Relaxed structures: amorphous SiO2/HfO2 with an oxide layer of 75% Sn and 25% Dy

Each slab has the added oxide between SiO2 below and HfO2 above. Learned potentials melted, quenched and relaxed it. DFT then relaxed only its middle, for up to 12 steps.

A slab (Dy2Hf24O111Si24Sn6), relaxed in r2SCAN:
167
Lattice="10.5 0 0 0 10.5 0 0 0 29" pbc="T T F"
O 0.204 5.249 5.051
O 2.096 7.242 5.184
O 9.776 2.42 5.305
O 10 7.893 5.406
O 7.37 8.236 5.389
O 7.091 1.838 5.451
O 4.869 7.239 5.52
O 8.949 10.359 5.515
Si 0.604 6.722 5.671
Si 8.625 1.405 5.937
Si 10.411 3.842 5.888
Si 3.409 7.758 6.029
Si 8.78 8.806 5.987
O 4.255 3.054 6.056
O 3.461 9.398 6.053
Si 6.324 7.329 6.242
Si 5.748 2.313 6.338
O 7.015 5.874 6.431
O 1.421 3.504 6.47
O 9.135 4.276 6.8
O 5.224 0.851 6.86
O 2.651 1.291 7.047
Si 2.862 2.906 6.977
Si 3.783 0.12 7.084
O 6.499 3.457 7.21
Si 7.624 4.631 7.255
O 0.657 6.54 7.288
O 3.221 7.095 7.507
O 8.755 1.414 7.58
O 8.639 8.682 7.636
O 6.136 8.044 7.705
Si 1.826 6.92 8.33
O 3.176 3.6 8.436
O 3.758 9.966 8.545
Si 7.291 8.768 8.595
O 7.843 4.937 8.818
O 7.026 10.352 8.843
Si 8.212 0.995 9.033
O 1.643 8.353 9.141
O 1.868 5.755 9.496
O 7.644 2.346 9.678
Si 2.503 4.195 9.82
Si 2.958 9.279 9.753
O 9.488 0.461 9.881
O 7.275 8.042 9.988
Si 7.58 3.908 10.094
O 1.308 3.341 10.508
O 3.59 8.069 10.621
O 2.724 0.1 10.663
O 6.156 4.048 10.795
O 3.638 4.403 10.912
O 8.72 4.163 11.252
O 0.34 9.213 11.423
Si 9.764 10.381 11.384
Dy 1.082 7.293 11.457
Si 7.523 8.408 11.534
Si 4.978 4.436 11.849
O 8.299 9.795 11.806
O 8.448 7.137 11.874
Si 3.366 0.478 12.123
O 4.899 0.969 12.156
O 5.292 5.961 12.235
O 10.103 1.097 12.432
O 6.161 8.607 12.391
Sn 1.154 2.934 12.478
Sn 4.363 7.631 12.467
Si 8.514 3.909 12.847
O 2.404 1.514 12.892
O 3.214 9.507 12.866
O 2.526 7.017 13.006
O 7.564 2.662 13.227
O 4.878 3.527 13.174
O 10.413 6.725 13.246
O 1.809 4.553 13.304
Si 8.791 6.742 13.423
O 9.924 3.299 13.498
O 8.14 5.261 13.616
Sn 5.69 1.78 13.872
O 7.345 0.477 14.31
Sn 9.082 1.475 14.29
O 8.118 7.842 14.346
Sn 1.379 6.098 14.548
O 4.752 7.886 14.522
Hf 6.546 9.118 14.633
O 4.878 0.002 14.778
Sn 3.246 9.167 14.825
O 1.488 8.171 15.248
O 10.098 0.168 15.345
O 10.186 5.389 15.483
O 5.825 2.679 15.69
O 2.454 2.397 15.845
O 8.857 2.901 16.004
O 2.508 5.6 16.13
O 2.474 10.176 16.298
Dy 3.948 3.829 16.365
Si 9.414 4.438 16.504
O 6.994 9.059 16.461
Hf 0.409 9.524 16.714
Si 2.605 1.21 16.884
O 7.967 4.988 17.056
Hf 7.092 2.686 17.403
O 3.98 1.451 17.69
O 1.256 0.846 17.829
O 10.482 4.4 17.791
O 0.572 7.615 17.758
Hf 1.672 5.831 18.031
O 6.569 0.825 18.138
O 5.698 4.116 18.052
O 9.394 9.584 18.08
O 5.785 7.702 18.276
Hf 7.332 9.342 18.32
O 3.003 4.305 18.369
Hf 6.962 5.955 18.644
O 8.473 2.736 18.78
O 2.956 6.964 18.978
O 8.175 7.629 19.127
Hf 4.906 0.793 19.505
Hf 10.124 7.857 19.541
O 3.406 9.852 19.538
Hf 9.701 3.933 19.674
Hf 4.42 7.961 19.692
Hf 1.74 0.796 19.799
Hf 4.42 3.938 19.753
O 8.212 5.205 19.864
O 3.274 2.104 20.02
O 0.487 5.975 19.951
O 5.433 5.85 20.11
O 5.975 9.55 20.088
O 0.584 2.41 20.203
O 5.791 2.513 20.174
O 0.701 9.478 20.184
O 4.571 0.683 21.817
O 9.822 0.684 21.816
O 4.571 4.183 21.819
O 9.821 4.182 21.814
O 4.571 7.682 21.815
O 9.82 7.688 21.815
O 1.85 0.687 22.011
O 7.1 0.68 22.016
O 1.849 4.186 22.012
O 7.098 4.179 22.012
O 1.849 7.688 22.008
O 7.099 7.684 22.014
Hf 0.735 2.436 22.299
Hf 5.984 2.43 22.302
Hf 0.735 5.938 22.296
Hf 5.985 5.932 22.301
Hf 0.732 9.437 22.297
Hf 5.984 9.433 22.302
Hf 3.318 0.684 23.402
Hf 8.572 0.682 23.404
Hf 3.321 4.185 23.404
Hf 8.572 4.181 23.399
Hf 3.319 7.686 23.399
Hf 8.571 7.685 23.402
O 2.174 2.437 23.828
O 4.615 2.433 23.776
O 7.425 2.433 23.829
O 9.867 2.436 23.772
O 2.175 5.938 23.823
O 4.617 5.937 23.775
O 7.427 5.931 23.824
O 9.867 5.937 23.769
O 2.168 9.437 23.827
O 4.609 9.433 23.77
O 7.42 9.433 23.835
O 9.863 9.437 23.771

A slab (Dy2Hf24O111Si24Sn6), relaxed in r2SCAN:
167
Lattice="10.5 0 0 0 10.5 0 0 0 29" pbc="T T F"
O 5.003 0.852 5.149
O 7.592 0.254 5.158
O 8.409 8.034 5.163
O 2.281 0.068 5.435
O 10.147 10.115 5.384
O 7.334 5.437 5.536
O 4.732 4.597 5.598
O 6.743 2.852 5.704
Si 8.635 9.6 5.686
Si 6.46 1.243 5.819
Si 3.574 0.929 5.947
O 3.147 2.494 5.902
O 2.041 4.934 5.872
O 9.927 5.965 5.968
Si 8.407 6.592 5.994
Si 6.264 4.363 6.154
Si 3.355 4.049 6.287
Si 0.918 10.482 6.333
Si 0.693 5.272 6.739
O 0.814 1.424 7.055
O 8.428 9.501 7.295
O 3.861 0.274 7.423
O 6.341 0.931 7.411
O 0.218 3.897 7.404
O 7.872 6.981 7.486
O 0.94 9.397 7.537
O 5.873 8.886 7.602
O 6.105 4.55 7.785
O 3.555 4.084 7.912
O 1.153 6.205 7.967
Si 7.405 8.448 7.991
Si 0.314 2.493 8.145
Si 5.293 10.36 8.063
O 9.287 2.164 8.539
Si 4.897 4.13 8.826
Si 1.094 9.174 9.151
O 1.388 2.594 9.296
O 2.672 9.249 9.442
Si 0.502 6.165 9.474
O 7.753 8.634 9.59
O 5.19 2.842 9.74
O 9.439 5.759 9.71
O 5.026 10.344 9.656
Si 8.376 2.297 9.818
O 4.708 5.409 9.805
O 0.607 7.74 9.765
O 0.053 10.127 9.994
O 7.881 3.742 10.161
O 1.324 5.087 10.36
O 4.856 7.943 10.375
Si 3.972 9.311 10.403
Si 1.569 3.502 10.622
O 7.969 1.077 10.663
O 7.011 6.193 10.727
Si 8.318 5.24 10.772
Si 5.394 6.487 10.79
Sn 9.103 9.133 10.97
O 3.067 3.34 11.104
Si 4.551 2.783 11.279
O 0.51 2.791 11.605
O 3.42 9.681 11.849
O 4.786 1.363 11.895
O 9.81 7.633 12.06
O 8.873 4.889 12.231
O 5.366 3.811 12.25
O 4.922 6.338 12.328
Dy 6.729 1.02 12.6
O 8.239 9.833 12.636
O 1.551 0.801 13.117
Si 0.888 2.3 13.15
O 1.432 8.733 13.177
Si 2.507 9.944 13.196
Si 5.235 5.063 13.283
Si 0.228 7.694 13.426
O 2.072 3.293 13.603
O 0.865 6.217 13.733
O 9.982 2.561 13.906
Sn 8.511 3.977 13.936
O 6.673 5.19 14.015
O 7.186 2.512 14.109
O 4.084 5.073 14.435
O 3.498 9.864 14.442
O 6.418 0.017 14.479
Sn 2.115 4.967 14.57
O 9.796 8.164 14.676
Sn 8.274 9.43 14.714
O 6.892 8.143 15.307
Sn 5.091 9.317 15.554
O 8.682 4.547 15.791
O 8.6 0.475 15.903
Hf 6.602 1.86 15.99
O 1.28 4.265 16.145
Dy 6.494 6.089 16.068
O 4.478 7.507 16.092
O 4.962 0.76 16.366
O 5.529 3.416 16.642
Hf 10.155 4.186 17.205
O 0.023 2.192 17.617
O 7.742 2.035 17.657
O 0.087 6.105 17.757
O 7.89 6.267 17.758
O 0.038 9.313 17.8
O 5.34 9.265 17.809
Sn 9.34 0.526 17.931
O 2.88 5.808 17.894
O 5.351 5.825 17.911
O 2.838 9.329 17.927
O 3.052 2.302 17.956
O 8.055 9.31 17.969
Hf 4.107 4.119 18.117
Hf 4.017 0.471 18.201
Hf 4.123 7.551 18.197
Hf 9.383 7.662 18.321
O 0.424 4.09 19.194
Hf 1.453 2.322 19.343
O 5.6 0.777 19.384
Hf 6.791 5.83 19.428
Hf 1.476 5.868 19.382
Hf 1.417 9.363 19.407
Hf 6.697 9.38 19.412
O 0.325 0.619 19.537
Hf 6.955 2.423 19.5
O 5.552 3.895 19.466
O 5.599 7.599 19.647
O 0.319 7.622 19.746
O 2.839 7.578 19.846
O 2.82 0.564 19.889
O 8.128 0.63 19.855
O 2.858 4.113 19.858
O 8.06 4.139 19.854
O 8.108 7.579 19.928
O 1.696 2.353 21.528
O 6.945 2.356 21.539
O 1.693 5.857 21.532
O 6.941 5.859 21.545
O 1.692 9.348 21.528
O 6.939 9.352 21.541
O 4.225 2.352 21.729
O 9.472 2.354 21.733
O 4.223 5.852 21.726
O 9.47 5.854 21.733
O 4.221 9.35 21.734
O 9.468 9.349 21.737
Hf 3.111 0.601 22.011
Hf 8.36 0.602 22.023
Hf 3.11 4.101 22.011
Hf 8.357 4.103 22.026
Hf 3.106 7.6 22.014
Hf 8.354 7.602 22.027
Hf 0.45 2.35 23.116
Hf 5.695 2.351 23.123
Hf 0.444 5.851 23.119
Hf 5.689 5.851 23.126
Hf 0.448 9.348 23.118
Hf 5.693 9.35 23.126
O 1.743 0.598 23.482
O 4.548 0.603 23.545
O 6.99 0.603 23.494
O 9.803 0.602 23.545
O 1.743 4.097 23.485
O 4.546 4.104 23.543
O 6.989 4.099 23.5
O 9.802 4.104 23.547
O 1.743 7.603 23.492
O 4.546 7.598 23.545
O 6.989 7.606 23.506
O 9.8 7.599 23.55

A slab (Dy2Hf24O111Si24Sn6), relaxed in r2SCAN:
167
Lattice="10.5 0 0 0 10.5 0 0 0 30" pbc="T T F"
O 1.678 7.81 5.489
O 2.26 10.498 5.722
O 1.025 2.388 5.931
O 1.518 5.007 5.987
O 9.948 6.637 5.954
O 4.038 8.484 6.141
Si 2.509 8.99 6.247
O 7.526 5.428 6.26
Si 1.042 6.544 6.27
Si 2.102 1.363 6.597
O 3.497 2.172 6.587
O 5.216 6.1 6.622
O 5.687 0.768 6.747
O 5.747 3.474 6.661
Si 0.705 3.779 6.706
O 9.637 4.157 6.68
Si 9.001 5.64 6.808
Si 6.244 4.941 7.107
Si 4.938 7.596 7.149
Si 4.978 2.168 7.201
O 6.199 8.6 7.421
O 2.074 9.091 7.799
O 1.365 6.654 7.869
Si 6.011 10.142 7.888
O 1.629 1.094 8.145
O 0.963 3.523 8.308
O 8.922 6.267 8.3
O 4.189 7.248 8.517
O 7.383 0.137 8.556
O 9.574 1.588 8.605
O 6.573 4.87 8.714
O 4.911 2.234 8.844
Si 1.471 7.997 8.795
Si 0.591 2.062 8.949
O 4.709 10.22 8.914
O 10.448 8.305 9.222
Si 8.236 1.189 9.424
Si 9.313 7.2 9.576
O 7.457 2.566 9.71
Si 4.564 1.024 9.867
Si 6.722 3.963 10.072
Si 3.78 7.065 10.081
O 2.346 7.83 10.138
O 8.18 8.209 10.156
O 3.075 1.009 10.41
O 3.517 5.542 10.52
O 0.727 2.111 10.55
O 8.511 0.37 10.795
O 9.745 6.268 10.844
O 5.344 3.786 10.882
O 7.716 4.707 11.092
O 4.868 7.671 11.111
O 5.538 1.074 11.154
Si 8.279 9.333 11.328
Si 2.113 1.844 11.378
O 2.78 3.286 11.639
Si 4.003 4.4 11.575
Si 8.773 5.556 11.942
O 6.88 9.104 12.068
O 1.66 0.685 12.442
Si 5.416 8.502 12.374
O 9.528 9.297 12.394
O 4.472 9.786 12.636
Si 5.111 0.768 12.708
O 9.699 4.508 12.821
O 8.048 6.591 12.919
Sn 10.396 0.384 13.146
O 4.308 4.881 13.063
O 8.947 1.95 13.333
O 4.199 1.834 13.435
O 6.543 0.719 13.548
Si 9.871 3.315 13.837
O 5.469 7.731 13.813
O 0.79 2.545 13.981
Si 7.463 1.842 14.181
O 6.915 3.327 14.304
Sn 7.143 7.042 14.641
Dy 4.352 3.522 14.694
O 0.04 10.242 15.003
O 8.144 8.717 15.072
O 3.476 9.877 15.081
O 9.656 3.624 15.45
O 7.989 1.333 15.654
O 2.559 4.192 15.783
O 8.013 5.807 15.82
Sn 1.716 9.944 15.916
Sn 1.061 3.069 16.04
Sn 4.417 8.657 16.249
Sn 7.568 9.997 16.331
Dy 7.577 3.846 16.427
O 5.64 7.125 16.374
O 1.953 1.338 16.568
O 5.569 2.897 16.577
O 2.259 8.151 16.654
O 5.697 10.223 16.831
O 0.355 2.852 18.046
Hf 5.364 1.763 18.168
O 4.184 8.186 18.24
O 8.156 10.411 18.156
O 7.543 2.504 18.334
O 3.649 2.86 18.314
O 0.437 5.574 18.276
O 7.47 7.917 18.293
O 0.241 8.027 18.315
O 0.454 0.246 18.405
O 3.765 0.347 18.378
O 7.413 5.282 18.352
O 3.871 5.683 18.392
Hf 2.11 6.931 18.42
Hf 5.723 6.771 18.605
Hf 2.142 1.546 18.742
Hf 9.164 6.815 18.705
Hf 9.298 1.537 18.779
O 5.579 3.022 19.839
Hf 3.834 4.245 19.821
Hf 7.361 4.01 19.913
Hf 0.434 4.277 19.85
O 2.231 8.297 19.885
Hf 0.42 9.347 19.882
Hf 7.425 9.357 19.863
Hf 4.039 9.476 19.853
O 5.786 0.26 20.114
O 2.025 3.044 20.133
O 9.254 3.037 20.13
O 5.729 8.192 20.13
O 9.145 8.237 20.198
O 5.69 5.498 20.3
O 2.117 5.597 20.286
O 9.188 5.568 20.306
O 2.168 0.273 20.362
O 9.18 0.31 20.367
O 0.43 4.405 21.991
O 3.927 4.404 21.988
O 7.429 4.404 21.99
O 0.429 9.659 21.976
O 3.929 9.654 21.977
O 7.426 9.656 21.978
O 0.428 1.685 22.173
O 3.928 1.68 22.172
O 7.428 1.681 22.175
O 0.429 6.931 22.172
O 3.929 6.928 22.183
O 7.43 6.928 22.181
Hf 2.178 0.566 22.459
Hf 5.677 0.564 22.458
Hf 9.178 0.567 22.458
Hf 2.178 5.813 22.472
Hf 5.679 5.814 22.473
Hf 9.179 5.813 22.474
Hf 0.429 3.147 23.571
Hf 3.929 3.146 23.568
Hf 7.428 3.146 23.57
Hf 0.429 8.401 23.558
Hf 3.929 8.402 23.564
Hf 7.43 8.403 23.564
O 2.18 4.439 23.944
O 5.677 4.439 23.942
O 9.178 4.439 23.946
O 2.177 9.692 23.93
O 5.677 9.693 23.931
O 9.175 9.692 23.927
O 2.178 1.997 23.99
O 5.677 1.997 23.988
O 9.178 1.997 23.992
O 2.174 7.252 23.994
O 5.679 7.253 23.997
O 9.182 7.253 23.994

A slab (Dy2Hf24O111Si24Sn6), relaxed in r2SCAN:
167
Lattice="10.5 0 0 0 10.5 0 0 0 29" pbc="T T F"
O 0.426 2.668 5.024
O 3.056 2.138 5.146
O 5.72 2.302 5.089
O 8.345 2.953 5.177
O 6.562 4.777 5.655
Si 6.883 3.196 5.784
Si 4.426 1.811 5.937
Si 9.728 3.36 5.885
Si 1.737 2.535 5.98
O 10.031 4.957 6.01
O 4.343 6.039 5.979
O 3.531 8.483 6.058
O 1.696 6.511 6.158
O 4.562 0.267 6.314
Si 3.181 6.99 6.559
O 1.871 3.975 6.748
Si 5.746 5.693 6.704
Si 0.891 5.282 6.85
O 1.403 1.349 7.056
O 6.633 6.939 7.192
Si 4.098 9.515 7.18
O 4.299 2.592 7.36
O 6.863 2.815 7.379
O 9.836 2.84 7.439
O 9.449 0.381 7.914
Si 0.095 1.511 8.012
O 5.412 4.876 8.065
O 5.341 8.984 8.069
Si 5.512 3.273 8.179
O 3.284 7.019 8.194
O 7.892 8.933 8.241
O 2.936 9.624 8.332
O 0.522 5.616 8.388
Si 6.588 8.017 8.396
Si 8.538 10.17 9.047
Si 2.959 8.243 9.241
O 0.507 1.796 9.525
O 7.354 0.618 9.696
O 5.671 2.746 9.662
O 6.315 7.28 9.815
O 1.485 7.787 9.761
Si 0.932 6.197 9.864
O 9.539 9.638 10.145
O 3.989 8.262 10.503
O 2.942 1.489 10.58
Si 6.507 1.694 10.562
O 2.074 5.276 10.62
O 10.115 6.501 10.746
Si 1.349 1.564 10.849
Si 5.206 7.281 11.017
O 4.51 5.865 11.407
Sn 10.157 8.375 11.441
O 5.339 1.093 11.52
O 7.441 2.572 11.528
O 0.939 0.225 11.619
Si 3.92 1.81 11.836
O 1.181 2.906 11.792
Si 3.205 4.941 11.771
O 3.92 3.448 11.94
O 6.022 7.742 12.333
O 8.549 8.625 12.542
O 1.164 8.305 12.653
O 9.522 2.165 12.902
Si 0.226 3.175 13.044
Si 7.926 2.372 13.05
O 10.142 4.756 13.119
O 3.334 1.02 13.182
Si 7.389 7.795 13.233
O 2.676 5.199 13.298
Sn 1.742 10.06 13.33
O 7.945 6.284 13.542
O 7.304 1.155 13.832
O 7.758 3.782 13.88
Si 8.764 5.027 14.076
O 0.524 0.471 14.484
O 1 3.202 14.482
O 3.195 9.361 14.594
O 6.96 8.368 14.688
O 4.856 2.626 14.901
Dy 4.377 4.637 14.899
Sn 1.156 5.32 14.85
O 1.549 7.221 15.04
O 4.232 7.007 15.09
Sn 4.175 0.851 15.225
O 9.595 5.211 15.502
Si 2.934 7.946 15.465
Hf 7.876 0.832 15.746
Sn 0.663 1.723 15.994
O 9.241 2.291 16.037
O 2.549 4.59 16.023
Sn 6.011 7.33 16.023
O 5.815 0.142 16.108
O 9.085 9.944 16.115
O 6.256 5.374 16.155
O 2.555 0.997 16.364
O 2.864 8.38 16.996
O 5.247 8.208 17.514
O 0.733 3.153 17.654
O 0.687 5.695 17.728
O 0.489 0.63 17.759
O 7.635 0.768 17.835
Hf 9.538 4.458 17.829
O 4.112 5.646 17.808
O 4.195 3.105 17.949
O 7.625 3.607 17.909
O 0.455 8.596 17.933
O 7.699 8.564 17.875
Hf 5.757 4.489 18.146
Hf 9.349 9.829 18.136
Hf 2.161 9.91 18.124
Hf 2.424 4.618 18.17
Hf 6.011 9.982 18.21
O 4.105 0.074 18.298
O 9.13 6.089 18.993
O 6.174 6.064 19.269
Hf 0.586 7.172 19.315
Dy 4.119 7.317 19.261
Hf 7.653 2.13 19.434
Hf 4.086 1.823 19.489
Hf 0.587 1.992 19.461
Hf 7.63 7.379 19.501
O 2.272 6.076 19.586
O 2.235 0.866 19.654
O 9.349 0.882 19.651
O 5.975 0.956 19.68
O 9.512 3.474 19.712
O 2.33 3.372 19.849
O 2.29 8.673 19.777
O 5.909 3.426 19.91
O 9.369 8.579 19.913
O 5.975 8.722 19.913
O 0.632 2.269 21.546
O 4.135 2.269 21.543
O 7.642 2.267 21.546
O 0.632 7.52 21.535
O 4.134 7.521 21.536
O 7.638 7.516 21.538
O 0.63 4.794 21.738
O 4.132 4.793 21.739
O 7.635 4.793 21.738
O 0.632 10.047 21.73
O 4.136 10.047 21.732
O 7.635 10.044 21.727
Hf 2.38 3.68 22.029
Hf 5.883 3.681 22.03
Hf 9.383 3.676 22.033
Hf 2.382 8.933 22.016
Hf 5.884 8.93 22.02
Hf 9.383 8.927 22.016
Hf 0.632 1.012 23.125
Hf 4.135 1.016 23.125
Hf 7.636 1.009 23.125
Hf 0.631 6.268 23.122
Hf 4.131 6.269 23.122
Hf 7.633 6.266 23.125
O 2.385 2.307 23.5
O 5.882 2.307 23.5
O 9.384 2.304 23.508
O 2.38 7.56 23.488
O 5.879 7.561 23.494
O 9.383 7.559 23.494
O 2.383 10.365 23.544
O 5.888 10.365 23.548
O 9.382 10.36 23.546
O 2.38 5.119 23.552
O 5.883 5.121 23.552
O 9.381 5.117 23.555

A slab (Dy2Hf24O111Si24Sn6), relaxed in r2SCAN:
167
Lattice="10.5 0 0 0 10.5 0 0 0 30" pbc="T T F"
O 8.34 2.939 5.443
O 9.342 5.638 5.682
O 2.795 9.296 5.873
O 4.373 0.968 6.031
O 0.444 3.66 6.041
O 0.24 7.899 6.006
Si 9.357 4.074 6.129
O 2.63 5.498 6.147
O 7.881 7.636 6.403
Si 9.432 7.019 6.55
O 5.598 9.187 6.453
O 2.979 3.093 6.647
O 5.832 3.13 6.571
Si 4.148 9.952 6.578
O 5.072 6.774 6.74
Si 1.552 8.604 6.746
Si 1.805 4.212 6.772
Si 4.413 2.364 6.879
Si 7.42 2.819 6.851
Si 6.339 7.835 7.017
Si 3.541 6.37 7.195
O 8.438 3.956 7.527
O 2.469 7.542 7.61
O 0.802 9.751 7.609
O 7.462 1.465 7.784
O 9.897 6.681 8.09
O 1.189 4.68 8.229
O 3.784 10.035 8.171
O 4.423 2.023 8.467
O 3.766 5.393 8.47
O 6.7 7.83 8.595
Si 0.62 0.262 8.848
O 9.77 1.144 8.835
O 1.883 1.278 8.849
Si 3.447 0.871 9.032
Si 0.252 5.694 9.09
Si 8.202 1.289 9.239
O 4.194 7.622 9.813
O 1.082 6.812 9.917
Si 5.838 7.539 9.93
O 9.864 4.745 10.025
Si 4.125 5.951 9.953
O 7.606 0.076 10.105
O 8.065 2.672 10.071
O 0.823 9.673 10.096
O 5.769 5.92 10.215
O 3.786 0.783 10.614
Si 0.825 8.179 10.788
Si 8.869 3.815 10.88
O 3.25 5.35 11.139
O 6.353 8.499 11.1
O 9.774 8.016 11.281
Si 6.983 9.941 11.464
O 7.817 4.827 11.565
O 9.73 3.006 12.006
O 1.875 8.018 12.005
O 5.903 0.438 12.137
Si 4.325 0.895 12.129
O 8.116 9.597 12.572
Sn 2.551 6.279 12.739
Si 9.066 8.265 12.687
O 4.294 2.386 12.816
Si 7.529 5.502 12.983
O 3.442 10.375 13.024
O 0.713 5.59 13.18
O 8.328 6.913 13.163
O 6.006 5.839 13.336
Sn 0.319 3.711 13.433
O 1.852 2.554 13.612
O 3.85 7.373 13.833
O 10.16 8.704 13.798
Si 3.337 3.159 13.894
O 3.259 4.779 13.976
O 8.017 4.384 14.061
O 6.084 8.884 14.435
Sn 4.039 9.24 14.471
O 7.631 1.816 14.955
Sn 5.725 6.878 14.978
Si 8.26 3.273 15.204
O 9.941 3.3 15.201
Si 10.159 8.854 15.379
O 4.745 0.281 15.535
O 3.784 2.887 15.454
Hf 6.882 10.496 15.562
O 1.149 9.294 15.927
O 8.796 9.649 15.906
O 7.407 6.838 16.138
O 4.267 8.016 16.205
O 5.351 5.403 16.328
O 9.95 7.486 16.251
O 8.018 3.955 16.675
Hf 4.339 1.703 16.927
Dy 3.311 4.808 16.89
O 1.515 6.037 16.991
O 6.337 1.295 17.206
O 1.612 3.295 17.219
Dy 10.275 4.52 17.157
O 6.567 9.279 17.217
Sn 1.288 7.935 17.453
Hf 8.288 8.046 17.489
Hf 6.82 5.259 17.773
O 4.739 3.366 18.062
Hf 4.838 8.088 18.109
O 3.065 1.048 18.276
O 8.915 6.041 18.355
O 2.789 8.709 18.501
O 3.994 6.273 18.59
O 6.617 7.153 18.597
O 10.272 8.381 18.675
Sn 6.664 0.298 18.901
Hf 1.481 2.315 18.917
O 9.974 3.06 18.895
O 8.392 9.923 18.895
O 5.024 9.799 19.245
O 6.876 4.227 19.495
O 2.689 3.514 19.732
O 1.22 0.296 19.891
O 1.222 6.271 19.866
O 6.611 1.847 20.077
Hf 4.744 3.132 20.091
Hf 9.829 6.492 20.133
Hf 9.906 10.001 20.224
Hf 3.171 10.126 20.176
Hf 8.386 3.074 20.325
Hf 3.12 6.344 20.413
O 4.049 1.308 20.846
O 3.749 8.205 20.848
O 9.276 1.278 20.859
O 9.345 4.748 20.923
O 4.403 4.886 20.96
O 9.459 8.235 20.987
O 8.018 3.017 22.545
O 8.019 6.516 22.545
O 8.017 10.018 22.545
O 2.766 3.017 22.555
O 2.768 6.516 22.556
O 2.766 10.018 22.555
O 0.045 3.014 22.745
O 0.046 6.514 22.743
O 5.293 6.511 22.748
O 0.044 10.012 22.746
O 5.292 3.012 22.75
O 5.292 10.012 22.75
Hf 4.179 1.263 23.042
Hf 9.431 1.263 23.03
Hf 4.179 4.762 23.041
Hf 9.431 4.763 23.029
Hf 4.181 8.262 23.04
Hf 9.432 8.262 23.029
Hf 1.514 3.012 24.138
Hf 6.768 3.011 24.132
Hf 1.514 6.512 24.137
Hf 6.768 6.511 24.131
Hf 1.514 10.011 24.138
Hf 6.768 10.011 24.132
O 2.809 1.266 24.514
O 8.061 1.265 24.502
O 2.808 4.763 24.513
O 8.061 4.764 24.5
O 2.809 8.265 24.512
O 8.06 8.264 24.499
O 0.368 1.262 24.558
O 5.622 1.262 24.563
O 0.367 4.764 24.559
O 5.621 4.762 24.563
O 0.367 8.261 24.56
O 5.621 8.261 24.563
